Relaxed point defects in NbPO5 (Pna21)

Each is one defect in a periodic cell, named by the atoms that it adds and removes. Nearby atoms may have rearranged, and its site needn't be the most stable one. Unless it was free, the lattice is the bulk crystal's, which may come from another functional.

One interstitial Nb atom (Nb17O80P16, charge +5), loosely relaxed in r2SCAN:
113
Lattice="0 -6.7033 -10.7022 0 6.7033 -10.7022 11.3295 -6.7033 0" pbc="T T T"
O 5.69 -3.498 -18.575
O 0.084 0.193 -18.547
Nb 5.116 -2.058 -17.613
Nb 10.544 -7.784 -17.381
P 7.351 -6.515 -17.399
O 0.809 -2.416 -17.421
O 8.849 -6.757 -17.26
P 1.81 -3.53 -17.342
O 3.231 -2.885 -16.964
O 4.332 -0.502 -16.46
O 1.21 2.303 -16.411
O 6.951 -5.542 -16.224
O 11.271 -6.862 -15.893
O 1.773 -4.269 -15.928
O 5.341 -3.178 -15.831
P 3.872 -0.177 -15.057
O 4.371 -5.403 -14.965
O 2.507 0.458 -14.985
Nb 3.527 -3.492 -14.94
P 9.588 -3.095 -14.777
Nb 0.686 1.219 -14.783
Nb 6.47 -4.468 -14.71
O 10.291 -4.45 -14.707
O 8.03 -3.42 -14.66
O 3.621 -1.605 -14.349
O 4.893 0.684 -14.339
O 9.793 -8.831 -13.653
O 9.913 -2.226 -13.596
O 2.113 -4.015 -13.492
O 5.071 -3.555 -13.432
O 1.467 2.506 -13.424
O 6.964 -5.676 -13.305
O 0.206 0.076 -13.288
O 6.447 -1.11 -12.441
O 8.934 -6.674 -12.175
O 6.738 -7.857 -12.113
Nb 10.6 -7.782 -12.132
P 7.427 -6.508 -12.052
O 0.816 -2.387 -12.1
P 7.355 0.102 -12.12
P 1.775 3.21 -12.113
O 3.231 3.683 -12.142
P 1.832 -3.513 -12.008
O 0.894 4.453 -12
Nb 10.534 -1.235 -11.894
Nb 5.016 -2.308 -11.827
O 8.741 -0.401 -11.778
O 3.177 -2.974 -11.53
O 1.377 -4.66 -11.154
O 4.231 -7.436 -10.868
O 6.81 0.892 -10.928
O 1.571 2.309 -10.901
O 7.066 -5.742 -10.81
O 9.717 -9.017 -10.749
O 5.952 -3.282 -10.671
O 9.771 -2.692 -10.747
O 4.418 -0.817 -10.698
O 5.583 -9.914 -10.57
O 11.277 -6.693 -10.623
O 11.175 -0.221 -10.461
O 10.466 -11.058 -9.492
P 9.547 -9.837 -9.487
P 3.93 -6.802 -9.53
Nb 6.343 2.158 -9.454
O 8.101 -10.351 -9.411
O 2.441 -6.578 -9.354
Nb 0.699 -5.58 -9.37
O 4.687 -5.493 -9.365
P 3.973 -0.204 -9.359
O 2.463 0.004 -9.415
Nb 0.836 1.115 -9.429
P 9.667 -3.195 -9.313
O 4.634 1.167 -9.26
Nb 6.486 -4.599 -9.195
O 10.724 -4.269 -9.094
O 8.281 -3.824 -9.132
O 4.413 -7.786 -8.417
O 9.834 -2.071 -8.308
O 9.838 -8.977 -8.25
O 1.556 -4.166 -8.202
O 4.343 -1.105 -8.205
O 7.003 -6.018 -7.961
O 7.056 0.845 -8.016
O 5.8 -3.417 -7.93
O 0.105 0.102 -7.933
O 1.889 2.268 -7.811
Nb 10.642 -7.847 -6.818
P 1.729 -3.527 -6.837
O 0.962 -2.202 -6.789
O 8.984 -6.738 -6.669
O 3.216 -3.225 -6.653
O 6.877 -8.035 -6.589
P 7.484 -6.607 -6.638
Nb 4.931 -2.27 -6.606
O 6.58 -1.102 -6.481
O 7.012 -5.786 -5.474
O 9.727 -2.454 -5.452
O 9.8 -9.133 -5.405
O 4.025 -0.891 -5.39
O 11.265 -6.749 -5.228
O 5.522 -3.423 -5.226
P 9.543 -3.098 -4.093
P 3.791 -0.182 -4.08
O 10.54 -4.261 -3.954
O 8.103 -3.605 -4.041
Nb 6.401 -4.588 -3.943
Nb 0.56 1.005 -3.901
O 2.313 0.038 -3.796
O 4.487 -0.87 -2.937
O 7.432 -5.735 -2.648
O 5.7 -3.5 -2.565
O 11.206 -6.508 -2.412
Nb 4.996 -2.173 -1.386

One interstitial Nb atom (Nb17O80P16, charge +4, atomic moments summing to 0.9 μB), loosely relaxed in r2SCAN:
113
Lattice="0 -6.7033 -10.7022 0 6.7033 -10.7022 11.3295 -6.7033 0" pbc="T T T"
Nb 6.337 -4.534 -20.146
O 5.673 -3.501 -18.579
O 0.092 0.187 -18.531
Nb 5.09 -2.078 -17.567
Nb 10.571 -7.809 -17.387
P 7.374 -6.527 -17.433
O 0.808 -2.429 -17.45
O 8.866 -6.797 -17.293
P 1.83 -3.535 -17.345
O 3.218 -2.869 -17.002
O 1.262 2.273 -16.395
O 7.005 -5.55 -16.268
O 4.357 -0.575 -16.327
O 11.282 -6.877 -15.886
O 1.76 -4.256 -15.936
O 5.389 -3.188 -15.825
O 4.444 -5.442 -15.025
Nb 3.515 -3.488 -14.882
P 3.917 -0.212 -14.924
O 2.513 0.373 -14.91
P 9.552 -9.798 -14.782
Nb 6.472 -4.493 -14.757
P 9.595 -3.115 -14.772
Nb 0.713 1.186 -14.772
O 10.323 -4.455 -14.716
O 8.052 -3.446 -14.65
O 4.883 0.798 -14.319
O 3.809 -1.541 -14.079
O 9.792 -8.821 -13.645
O 9.931 -2.237 -13.596
O 2 -4.087 -13.478
O 6.983 -5.731 -13.357
O 5.078 -3.651 -13.437
O 1.478 2.497 -13.418
O 0.194 0.08 -13.267
O 6.438 -1.087 -12.454
O 6.737 -7.859 -12.085
Nb 10.589 -7.776 -12.102
O 8.929 -6.678 -12.149
P 7.418 -6.504 -12.076
O 0.787 -2.385 -12.076
P 7.356 0.116 -12.13
P 1.775 3.206 -12.109
O 3.235 3.667 -12.131
P 1.781 -3.536 -12.021
O 0.913 4.464 -12.01
Nb 4.956 -2.279 -11.929
Nb 10.542 -1.226 -11.91
O 8.744 -0.404 -11.805
O 3.141 -3.001 -11.581
O 1.333 -4.642 -11.106
O 7.039 -5.702 -10.859
O 6.826 0.904 -10.932
O 1.548 2.32 -10.889
O 4.222 -7.46 -10.836
O 9.804 -2.693 -10.763
O 9.708 -9.02 -10.726
O 5.864 -3.249 -10.726
O 4.371 -0.807 -10.746
O 5.581 -9.925 -10.583
O 11.267 -6.691 -10.604
O 11.159 -0.222 -10.453
O 10.435 -11.067 -9.46
P 9.537 -9.83 -9.457
P 3.919 -6.809 -9.506
O 8.087 -10.327 -9.383
Nb 0.683 -5.579 -9.362
O 4.672 -5.491 -9.374
P 3.959 -0.21 -9.394
O 2.451 0.017 -9.428
Nb 0.825 1.127 -9.404
O 2.428 -6.572 -9.349
Nb 6.452 -4.556 -9.266
P 9.653 -3.188 -9.332
O 4.631 1.156 -9.285
O 8.246 -3.773 -9.191
O 10.677 -4.29 -9.088
O 4.392 -7.756 -8.368
O 9.831 -2.072 -8.322
O 9.844 -8.97 -8.227
O 1.533 -4.163 -8.192
O 4.329 -1.11 -8.241
O 7.081 0.829 -8.053
O 7.027 -5.949 -7.994
O 5.783 -3.397 -7.973
O 0.116 0.09 -7.922
O 1.87 2.256 -7.819
Nb 10.639 -7.835 -6.778
P 1.732 -3.537 -6.825
O 6.853 -7.988 -6.653
O 8.978 -6.729 -6.681
P 7.475 -6.571 -6.677
O 3.221 -3.227 -6.678
O 0.957 -2.219 -6.749
Nb 4.931 -2.263 -6.633
O 6.582 -1.101 -6.517
O 7.008 -5.768 -5.494
O 9.8 -9.13 -5.394
O 9.753 -2.467 -5.443
O 4.03 -0.938 -5.386
O 5.544 -3.411 -5.258
O 11.276 -6.729 -5.219
P 3.826 -0.173 -4.096
Nb 6.405 -4.568 -3.959
O 8.11 -3.591 -4.043
O 10.532 -4.268 -3.925
Nb 0.595 1.034 -3.891
O 2.346 0.064 -3.829
O 4.483 -0.875 -2.932
O 7.441 -5.716 -2.656
O 5.72 -3.46 -2.583
O 11.245 -6.504 -2.406
Nb 4.994 -2.163 -1.387

One interstitial P atom (Nb16O80P17, charge +5), loosely relaxed in r2SCAN:
113
Lattice="0 -6.7033 -10.7022 0 6.7033 -10.7022 11.3295 -6.7033 0" pbc="T T T"
O 5.545 -3.132 -21.1
Nb 6.356 -4.442 -20.019
O 0.071 0.184 -18.637
O 5.907 -3.445 -18.353
O 3.189 -3.166 -17.607
Nb 4.827 -2.143 -17.594
Nb 10.62 -7.88 -17.417
O 8.867 -6.919 -17.365
P 7.394 -6.594 -17.45
O 0.929 -2.286 -17.401
O 6.526 -1.237 -16.951
O 1.215 2.231 -16.467
O 7.077 -5.581 -16.265
O 3.949 -0.742 -16.339
O 9.758 -2.532 -16.214
O 11.199 -6.847 -15.941
O 4.783 -3.285 -15.486
P 3.776 -0.116 -14.983
O 7.922 -3.42 -14.769
P 9.46 -3.072 -14.84
Nb 0.573 1.244 -14.792
Nb 6.469 -4.703 -14.709
O 10.226 -4.395 -14.669
O 2.358 0.264 -14.725
O 4.85 -5.796 -14.605
O 4.781 0.915 -14.586
P 4.149 -2.942 -14.141
O 4.048 -1.389 -13.934
O 9.906 -8.797 -13.795
O 2.786 -3.562 -13.717
O 9.751 -2.124 -13.7
O 1.556 2.565 -13.589
O 7.22 -5.634 -13.273
O 0.04 0.234 -13.27
O 5.261 -3.379 -13.147
O 0.976 -2.337 -12.418
Nb 10.636 -7.838 -12.166
P 1.719 3.095 -12.172
O 6.609 -7.779 -12.148
P 2.057 -3.344 -12.133
Nb 10.557 -1.157 -12.056
O 6.68 -1.085 -12.125
O 8.92 -6.83 -11.983
P 7.436 -6.527 -11.969
P 7.449 0.265 -12.031
O 3.16 3.586 -11.96
O 0.753 4.27 -12.008
O 8.915 -0.021 -11.799
O 1.622 -4.632 -11.544
Nb 5.143 -2.049 -11.452
O 3.26 -2.716 -11.434
O 1.47 2.027 -11.113
O 9.746 -9.242 -10.976
O 4.225 -7.411 -10.88
O 6.831 1.077 -10.898
O 7.045 -5.678 -10.79
O 9.517 -2.462 -10.823
O 4.435 -0.502 -10.583
O 0.05 -0.329 -10.611
O 0.029 6.473 -10.618
O 5.887 -3.117 -10.278
O 10.523 -11.138 -9.619
P 9.601 -9.928 -9.639
O 10.511 -4.4 -9.632
P 3.968 -6.789 -9.537
P 9.608 -3.17 -9.488
Nb 0.711 1.083 -9.493
O 8.156 -10.383 -9.432
Nb 0.737 -5.655 -9.403
O 4.697 -5.473 -9.358
O 2.485 -6.591 -9.32
P 3.941 -0.042 -9.176
O 2.434 0.096 -9.226
O 8.238 -3.755 -9.077
Nb 6.512 -4.645 -9.045
O 4.596 1.316 -8.991
O 9.92 -8.996 -8.462
O 4.484 -7.773 -8.423
O 10.067 -2.24 -8.38
O 1.589 -4.185 -8.271
O 4.361 -1.096 -8.176
O 1.408 2.405 -8.12
O 11.2 -6.564 -7.993
O 7.082 0.795 -8.045
O 6.986 -6.171 -7.939
O 5.819 -3.575 -7.686
Nb 10.544 -7.935 -6.921
P 1.702 -3.566 -6.89
O 0.9 -2.26 -6.867
P 1.704 3.101 -6.814
O 3.18 -3.218 -6.654
O 8.827 -6.988 -6.568
Nb 4.884 -2.266 -6.56
P 7.347 -6.682 -6.525
O 6.556 -1.121 -6.481
O 9.78 -2.591 -5.553
O 1.478 2.235 -5.592
O 7.038 -5.597 -5.517
O 3.964 -0.859 -5.408
O 11.289 -6.913 -5.321
O 5.467 -3.232 -5.041
Nb 0.614 0.974 -4.165
P 9.6 -3.137 -4.147
O 10.516 -4.354 -3.955
O 8.129 -3.551 -4
P 3.843 -0.27 -4.018
Nb 6.42 -4.489 -3.938
O 2.45 0.305 -3.806
O 4.2 -1.271 -2.948
O 7.291 -5.781 -2.679
O 0.004 0.099 -2.594
O 5.744 -3.574 -2.393
Nb 4.919 -2.251 -1.324

O in place of one Nb atom (Nb15O81P16, charge +1, atomic moments summing to 1.7 μB), loosely relaxed in r2SCAN:
112
Lattice="0 -6.7033 -10.7022 0 6.7033 -10.7022 11.3295 -6.7033 0" pbc="T T T"
O 10.8 -6.568 -20.084
Nb 6.538 -4.5 -20.048
O 4.335 -1.064 -18.946
O 11.312 -6.632 -18.81
O 5.884 -3.453 -18.595
P 1.792 -3.511 -17.464
Nb 10.592 -7.93 -17.393
O 8.798 -7.115 -17.426
P 7.345 -6.629 -17.428
O 3.284 -3.189 -17.342
Nb 5.051 -2.255 -17.341
O 1.011 -2.206 -17.32
O 1.252 2.199 -16.549
O 7.156 -5.628 -16.301
O 11.212 -6.75 -16.072
O 4.258 -0.803 -16.138
O 5.641 -3.268 -15.885
P 9.548 -3.114 -14.858
O 4.837 -5.791 -14.791
O 10.436 -4.346 -14.771
P 3.902 -0.212 -14.785
O 2.41 0.157 -14.804
Nb 0.689 1.126 -14.752
Nb 6.415 -4.579 -14.671
O 8.111 -3.525 -14.596
O 4.691 1.072 -14.528
O 9.982 -2.141 -13.729
O 4.178 -1.205 -13.672
O 9.885 -8.991 -13.571
O 7.357 -5.909 -13.45
O 1.601 -4.08 -13.513
O 1.589 2.465 -13.52
O 0.007 0.112 -13.324
O 5.718 -3.594 -13.218
Nb 10.648 -1.17 -12.181
O 6.624 -1.063 -12.167
P 7.464 0.214 -12.16
P 1.786 3.12 -12.157
O 0.982 4.432 -12.152
P 7.488 -6.498 -12.053
O 1.016 -2.221 -12.082
Nb 4.957 -2.217 -12.069
Nb 10.694 -7.916 -11.986
P 1.778 -3.589 -12.04
O 8.951 -0.182 -11.997
O 3.271 3.436 -11.977
O 6.463 -7.624 -11.911
O 8.883 -7.086 -11.869
O 3.268 -3.167 -11.942
O 7.256 -5.437 -10.992
O 1.337 -4.546 -11.032
O 7.115 1.103 -10.972
O 1.338 2.226 -11.021
O 9.831 -2.516 -10.828
O 4.212 -0.771 -10.826
O 3.931 -7.656 -10.714
O 10.165 -9.376 -10.582
O 11.324 -6.858 -10.552
O 5.8 -9.868 -10.531
O 5.668 -3.13 -10.546
O 0.198 6.118 -10.219
O 4.877 -5.682 -9.586
P 9.629 -3.187 -9.482
P 3.997 -0.106 -9.478
P 3.956 -6.883 -9.41
O 10.374 -4.514 -9.443
Nb 6.438 -4.449 -9.406
Nb 0.758 1.16 -9.359
O 4.799 1.198 -9.42
O 8.14 -3.454 -9.267
O 2.514 0.26 -9.346
P 9.787 -9.718 -9.158
O 8.468 -10.488 -9.142
O 2.552 -6.351 -8.993
O 10.774 -10.791 -8.406
O 0.906 -3.77 -8.386
O 9.772 -8.495 -8.275
O 10.103 -2.324 -8.322
O 4.366 -1.031 -8.331
O 7.185 -5.838 -8.112
O 7.094 0.717 -8.082
O 1.536 2.6 -8.138
O 5.663 -3.528 -7.888
O 0.14 0.273 -7.787
O 2.957 -3.185 -7.129
P 1.473 -3.44 -6.882
Nb 4.784 -2.282 -6.759
O 6.699 -7.816 -6.688
P 7.363 -6.439 -6.732
Nb 10.55 -7.597 -6.563
O 8.864 -6.6 -6.477
O 0.789 -2.135 -6.519
O 6.44 -1.147 -6.542
O 6.805 -5.551 -5.642
O 1.379 2.231 -5.642
O 9.638 -9.124 -5.49
O 9.901 -2.538 -5.383
O 3.902 -0.987 -5.435
O 5.316 -3.29 -5.218
O 11.22 -6.798 -5.016
O 8.052 -3.492 -4.096
P 3.887 -0.294 -4.083
Nb 6.29 -4.44 -4.018
P 9.548 -3.187 -4.04
O 10.356 -4.478 -3.937
O 2.464 0.239 -3.894
Nb 0.789 1.259 -3.948
O 4.241 -1.204 -2.926
O 7.292 -5.773 -2.782
O 5.79 -3.419 -2.501
O 0.159 0.237 -2.357
Nb 4.958 -2.214 -1.264

O in place of one Nb atom (Nb15O81P16, charge +3, atomic moments summing to 1.7 μB), loosely relaxed in r2SCAN:
112
Lattice="0 -6.7033 -10.7022 0 6.7033 -10.7022 11.3295 -6.7033 0" pbc="T T T"
Nb 6.505 -4.517 -20.056
O 0.336 0.062 -20.103
O 0.289 0.093 -18.836
O 5.846 -3.412 -18.658
O 8.758 -7.214 -17.482
P 7.321 -6.643 -17.4
P 1.786 -3.491 -17.437
Nb 10.507 -8.04 -17.256
O 3.277 -3.19 -17.315
Nb 5.064 -2.256 -17.329
O 1.005 -2.178 -17.295
O 1.222 2.161 -16.611
O 7.265 -5.678 -16.231
O 11.143 -6.748 -16.104
O 4.3 -0.851 -16.06
O 5.705 -3.323 -15.95
O 4.877 -5.825 -14.875
P 9.531 -3.159 -14.948
O 10.402 -4.397 -14.844
O 2.394 0.173 -14.846
Nb 0.685 1.122 -14.767
Nb 6.421 -4.605 -14.674
P 3.882 -0.232 -14.74
O 8.104 -3.501 -14.589
O 4.672 1.051 -14.469
O 10.06 -2.173 -13.844
O 4.051 -1.213 -13.592
O 9.974 -9.108 -13.52
O 1.5 -4.024 -13.516
O 1.506 2.487 -13.516
O 11.313 -6.617 -13.355
O 7.317 -5.878 -13.383
O 5.646 -3.581 -13.283
Nb 10.594 -1.213 -12.309
P 1.8 -3.446 -12.152
O 6.56 -1.059 -12.23
O 8.897 -0.262 -12.157
P 7.426 0.203 -12.158
P 1.766 3.159 -12.162
Nb 4.979 -2.235 -12.063
O 0.985 4.486 -12.129
Nb 10.669 -7.879 -11.972
P 7.478 -6.483 -11.998
O 1.123 -2.096 -12.009
O 3.257 3.437 -12.012
O 8.843 -7.184 -11.925
O 3.269 -3.294 -11.856
O 6.399 -7.542 -11.793
O 1.193 -4.532 -11.205
O 1.312 2.269 -11.018
O 7.449 -5.418 -10.919
O 7.173 0.979 -10.883
O 9.937 -2.432 -10.818
O 4.203 -0.867 -10.765
O 5.824 -9.927 -10.604
O 10.213 -9.421 -10.604
O 3.894 -7.691 -10.636
O 11.247 -6.811 -10.55
O 5.745 -3.178 -10.615
O 10.537 -0.107 -10.012
O 5.078 -5.742 -9.659
P 9.689 -3.109 -9.468
P 3.972 -0.113 -9.469
O 4.786 1.184 -9.464
P 4.07 -6.849 -9.387
O 10.374 -4.464 -9.444
Nb 6.532 -4.41 -9.381
O 2.487 0.284 -9.399
Nb 0.762 1.205 -9.373
O 8.192 -3.302 -9.251
O 8.465 -10.52 -9.179
P 9.783 -9.775 -9.2
O 2.757 -6.164 -8.912
O 10.778 -10.871 -8.457
O 0.908 -3.825 -8.459
O 9.795 -8.557 -8.303
O 10.257 -2.246 -8.349
O 4.289 -0.96 -8.252
O 4.371 -7.705 -8.177
O 1.514 2.61 -8.11
O 7.242 -5.73 -8.021
O 5.659 -3.457 -7.958
O 7.046 0.756 -8.016
O 0.117 0.282 -7.804
O 2.957 -3.23 -7.181
P 1.479 -3.481 -6.936
Nb 4.754 -2.283 -6.767
O 6.712 -7.807 -6.71
Nb 10.558 -7.635 -6.653
P 7.387 -6.439 -6.686
O 0.777 -2.177 -6.612
O 8.895 -6.641 -6.467
O 6.381 -1.128 -6.492
O 9.626 -9.172 -5.572
O 1.319 2.258 -5.617
O 6.86 -5.607 -5.539
O 3.85 -1.078 -5.366
O 5.286 -3.367 -5.282
O 9.906 -2.627 -5.321
O 11.282 -6.893 -5.028
P 3.884 -0.286 -4.071
Nb 6.232 -4.439 -4.004
O 8.021 -3.467 -4.045
P 9.521 -3.291 -3.951
Nb 0.735 1.161 -4.004
O 10.267 -4.615 -3.935
O 2.483 0.327 -3.896
O 4.198 -1.109 -2.843
O 7.213 -5.676 -2.698
O 5.747 -3.297 -2.57
O 0.174 0.238 -2.313
Nb 4.935 -2.183 -1.25

O in place of one Nb atom (Nb15O81P16, charge -1, atomic moments summing to 1.7 μB), loosely relaxed in r2SCAN:
112
Lattice="0 -6.7033 -10.7022 0 6.7033 -10.7022 11.3295 -6.7033 0" pbc="T T T"
O 5.393 -3.17 -21.187
Nb 6.349 -4.407 -20.1
O 7.274 -5.758 -18.86
O 5.703 -3.564 -18.487
O 0.327 0.601 -18.35
P 7.428 -6.446 -17.523
O 0.86 -2.28 -17.476
O 8.912 -6.827 -17.356
Nb 10.522 -7.962 -17.281
O 3.194 -3.079 -17.34
Nb 5.001 -2.268 -17.303
O 7.003 -5.58 -16.351
O 1.372 2.142 -16.367
O 9.757 -2.508 -16.189
O 4.131 -0.762 -16.197
O 11.246 -6.931 -15.94
O 5.55 -3.213 -15.796
O 10.406 -4.451 -14.785
P 9.613 -3.125 -14.793
P 3.911 -0.163 -14.821
O 8.131 -3.56 -14.713
O 4.651 1.182 -14.749
O 4.767 -5.608 -14.608
Nb 6.439 -4.513 -14.646
O 2.423 0.114 -14.623
Nb 0.673 1.1 -14.636
O 10.022 -8.969 -13.683
O 1.556 -4.066 -13.677
O 9.98 -2.21 -13.686
O 4.429 -1.077 -13.72
O 1.492 2.527 -13.512
O 7.262 -5.92 -13.445
O 5.876 -3.504 -13.158
O 0.013 0.124 -13.235
P 1.804 -3.62 -12.214
O 3.287 -3.114 -12.208
P 7.44 -6.568 -12.073
O 0.98 -2.29 -12.061
Nb 4.966 -2.195 -12.074
P 7.42 0.252 -12.102
P 1.702 3.156 -12.131
O 3.194 3.49 -12.061
O 6.553 -7.812 -11.997
O 6.616 -1.04 -11.959
O 8.895 -0.045 -11.959
O 0.923 4.439 -12.005
Nb 10.665 -7.981 -11.928
O 8.887 -7.002 -11.934
Nb 10.658 -1.019 -11.805
O 1.546 -4.615 -11.175
O 7.06 -5.593 -10.963
O 6.988 1.25 -11.023
O 1.349 2.168 -11.036
O 4.057 -7.5 -10.869
O 9.871 -9.338 -10.751
O 9.672 -2.551 -10.826
O 4.114 -0.843 -10.819
O 11.257 -6.877 -10.543
O 5.581 -3.193 -10.521
O 11.229 -0.298 -10.342
P 3.988 -6.966 -9.454
P 3.913 -0.212 -9.45
O 7.885 -9.91 -9.418
O 4.656 -5.596 -9.424
Nb 6.338 -4.49 -9.38
P 9.546 -3.133 -9.436
P 9.451 -9.882 -9.35
O 10.425 -4.382 -9.312
O 2.437 0.16 -9.327
Nb 0.717 1.144 -9.345
O 4.75 1.052 -9.336
O 8.09 -3.566 -9.227
O 9.934 -11.235 -9.04
O 2.529 -6.984 -8.944
O 0.657 -5.367 -8.563
O 4.565 -7.88 -8.38
O 9.827 -8.786 -8.332
O 9.909 -2.137 -8.331
O 4.273 -1.186 -8.337
O 1.631 2.554 -8.206
O 7.097 -5.937 -8.114
O 1.932 -4.251 -8.128
O 0.096 0.186 -7.871
O 5.693 -3.55 -7.83
O 0.857 -2.37 -6.79
O 6.641 -1.06 -6.823
P 1.75 3.156 -6.811
Nb 10.589 -7.847 -6.698
P 7.4 -6.513 -6.744
P 1.789 -3.577 -6.725
Nb 4.991 -2.187 -6.705
O 6.668 -7.849 -6.575
O 8.9 -6.771 -6.619
O 3.217 -3.083 -6.495
O 1.343 2.203 -5.726
O 6.978 -5.547 -5.638
O 9.719 -2.573 -5.46
O 4.227 -0.725 -5.496
O 11.307 -6.911 -5.218
O 5.639 -3.103 -5.157
O 10.342 -4.52 -4.077
P 3.955 -0.182 -4.104
Nb 6.336 -4.48 -4.015
P 9.567 -3.226 -4.041
O 2.476 0.159 -3.995
Nb 0.731 1.097 -3.966
O 8.083 -3.509 -3.923
O 4.313 -1.195 -3.027
O 7.154 -5.877 -2.791
O 5.749 -3.538 -2.465
O 0.137 0.228 -2.474
Nb 4.899 -2.236 -1.369

O in place of one Nb atom (Nb15O81P16, charge -3), loosely relaxed in r2SCAN:
112
Lattice="0 -6.7033 -10.7022 0 6.7033 -10.7022 11.3295 -6.7033 0" pbc="T T T"
O 5.39 -3.221 -21.167
Nb 6.381 -4.417 -20.053
O 0.328 0.506 -20.064
O 2.553 -0.504 -19.67
O 7.301 -5.791 -18.855
O 11.312 -6.702 -18.834
O 5.749 -3.644 -18.417
Nb 10.612 -7.82 -17.482
P 7.424 -6.462 -17.494
O 3.243 -3.038 -17.374
Nb 5.061 -2.198 -17.389
O 8.882 -6.846 -17.311
O 0.874 -2.332 -17.34
O 7.002 -5.547 -16.347
O 4.216 -0.759 -16.186
O 1.411 2.29 -16.249
O 11.291 -6.765 -16.054
O 5.594 -3.174 -15.782
P 9.604 -3.089 -14.753
P 3.944 -0.168 -14.811
Nb 6.403 -4.469 -14.686
O 10.458 -4.35 -14.661
O 2.439 0.081 -14.679
Nb 0.731 1.13 -14.746
O 4.643 1.192 -14.715
O 4.705 -5.535 -14.624
O 8.15 -3.544 -14.629
O 1.554 -4.046 -13.677
O 4.428 -1.081 -13.699
O 9.957 -8.962 -13.65
O 9.923 -2.111 -13.638
O 1.597 2.452 -13.458
O 7.195 -5.919 -13.439
O 0.029 0.117 -13.296
O 5.864 -3.492 -13.132
P 1.764 -3.611 -12.208
O 3.245 -3.1 -12.183
P 7.438 -6.552 -12.076
O 0.946 -2.281 -12.081
P 7.396 0.234 -12.084
P 1.748 3.167 -12.132
O 0.865 4.406 -12.089
O 6.712 -7.904 -12.03
Nb 10.658 -7.901 -12.009
Nb 4.954 -2.232 -12.034
Nb 10.618 -1.061 -11.992
O 8.882 -0.085 -11.979
O 3.192 3.64 -12.04
O 8.929 -6.832 -11.932
O 6.611 -1.06 -11.893
O 1.477 -4.624 -11.204
O 7.037 1.243 -10.999
O 1.428 2.247 -10.97
O 6.936 -5.658 -10.949
O 4.285 -7.472 -10.791
O 9.676 -2.523 -10.825
O 4.079 -0.829 -10.818
O 9.83 -9.189 -10.728
O 0.001 -0.134 -10.569
O 5.496 -3.229 -10.484
O 11.142 -0.329 -10.34
P 9.491 -3.192 -9.476
O 7.881 -9.886 -9.403
O 10.395 -4.432 -9.41
P 3.914 -0.214 -9.44
Nb 0.727 1.163 -9.362
P 9.453 -9.792 -9.347
P 3.95 -7.048 -9.329
O 4.602 -5.627 -9.262
Nb 6.242 -4.562 -9.318
O 8.043 -3.645 -9.34
O 2.449 0.189 -9.285
O 4.773 1.032 -9.322
O 10.02 -11.083 -8.996
O 4.85 -7.899 -8.374
O 9.748 -8.665 -8.309
O 9.834 -2.281 -8.303
O 4.262 -1.203 -8.341
O 1.6 2.571 -8.167
O 7.124 -5.956 -8.068
O 1.73 -4.301 -8.092
O 5.714 -3.538 -7.791
O 0.114 0.225 -7.837
P 1.759 -3.604 -6.818
O 0.835 -2.33 -6.77
O 6.579 -1.029 -6.782
P 1.799 3.17 -6.782
Nb 10.622 -7.837 -6.728
P 7.449 -6.503 -6.685
Nb 4.92 -2.197 -6.666
O 6.794 -7.879 -6.489
O 8.956 -6.688 -6.54
O 3.186 -3.022 -6.494
O 1.511 2.142 -5.697
O 6.957 -5.546 -5.607
O 9.738 -2.43 -5.456
O 4.185 -0.699 -5.452
O 9.76 -9.149 -5.418
O 11.326 -6.88 -5.169
O 5.616 -3.089 -5.12
O 10.421 -4.425 -4.143
P 9.586 -3.141 -4.127
P 3.949 -0.152 -4.058
Nb 6.343 -4.442 -3.979
O 8.124 -3.56 -3.962
Nb 0.742 1.141 -4.032
O 2.461 0.138 -3.877
O 4.4 -1.122 -2.979
O 7.127 -5.918 -2.773
O 5.773 -3.537 -2.431
O 0.085 0.234 -2.443
Nb 4.959 -2.173 -1.291
